Relaxed structures: Nb2Ni2GeSi

Films of Nb2Ni2GeSi were cut with (010) or (110) faces. Each has the bulk's composition, and bare surfaces. Indices refer to the conventional cell of the ordered crystal (Pmc21). The in-plane lattice was held at the bulk's, and all atoms relaxed.

The (110) surface of Nb2Ni2GeSi (Pmc21), 9.8 Å film, relaxed in r2SCAN:
36
Lattice="6.2602 0 0 0 8.025 0 0 0 22.3684" pbc="T T F"
Nb 2.943 3.395 6.871
Nb 6.189 7.518 6.892
Ge 1.632 5.62 7.245
Si 1.251 1.634 7.444
Ni 5.23 2.016 7.446
Ni 3.937 6.159 7.472
Ge 4.94 4.189 8.158
Si 4.251 0.174 8.273
Ni 2.07 7.75 8.528
Ni 0.874 3.693 8.587
Nb 3.146 2.295 9.315
Nb 6.048 6.312 9.269
Nb 0.034 1.253 9.819
Nb 2.877 5.251 9.763
Ni 5.223 3.704 10.512
Ni 3.981 7.814 10.51
Si 1.266 3.406 10.786
Ge 1.651 7.406 10.813
Si 4.396 1.752 11.583
Ge 4.781 5.777 11.555
Ni 2.093 1.454 11.856
Ni 0.851 5.369 11.859
Nb 3.164 3.905 12.55
Nb 6.007 7.932 12.605
Nb 0.016 2.863 13.054
Nb 2.918 6.871 13.1
Ni 4.004 1.465 13.781
Ni 5.2 5.433 13.841
Si 1.12 4.984 14.095
Ge 1.81 0.97 14.211
Ni 2.1 3.143 14.922
Si 4.381 3.524 14.924
Ni 0.807 7.024 14.896
Ge 4.762 7.563 15.124
Nb 6.073 1.763 15.497
Nb 3.058 5.665 15.476

The (110) surface of Nb2Ni2GeSi (Pmc21), 9.8 Å film, relaxed in PBEsol:
36
Lattice="6.2175 0 0 0 7.9929 0 0 0 22.3684" pbc="T T F"
Nb 2.933 3.398 6.889
Nb 6.131 7.498 6.908
Ge 1.602 5.596 7.259
Ni 5.185 1.997 7.438
Si 1.255 1.625 7.452
Ni 3.914 6.121 7.459
Ge 4.917 4.168 8.174
Si 4.213 0.163 8.298
Ni 2.042 7.707 8.534
Ni 0.882 3.675 8.597
Nb 3.133 2.282 9.32
Nb 6 6.28 9.282
Nb 0.036 1.247 9.813
Nb 2.858 5.231 9.76
Ni 5.188 3.695 10.517
Ni 3.96 7.781 10.527
Si 1.268 3.384 10.79
Ge 1.634 7.374 10.812
Si 4.377 1.753 11.578
Ge 4.743 5.756 11.556
Ni 0.851 5.349 11.842
Ni 2.08 1.442 11.852
Nb 3.145 3.891 12.556
Nb 5.967 7.9 12.609
Nb 0.024 2.855 13.049
Nb 2.891 6.85 13.087
Ni 3.99 1.463 13.771
Ni 5.151 5.423 13.835
Si 1.104 4.974 14.071
Ge 1.809 0.969 14.195
Ni 2.076 3.14 14.931
Si 4.364 3.513 14.916
Ni 0.805 7.009 14.909
Ge 4.711 7.535 15.11
Nb 6.042 1.739 15.479
Nb 3.022 5.632 15.461
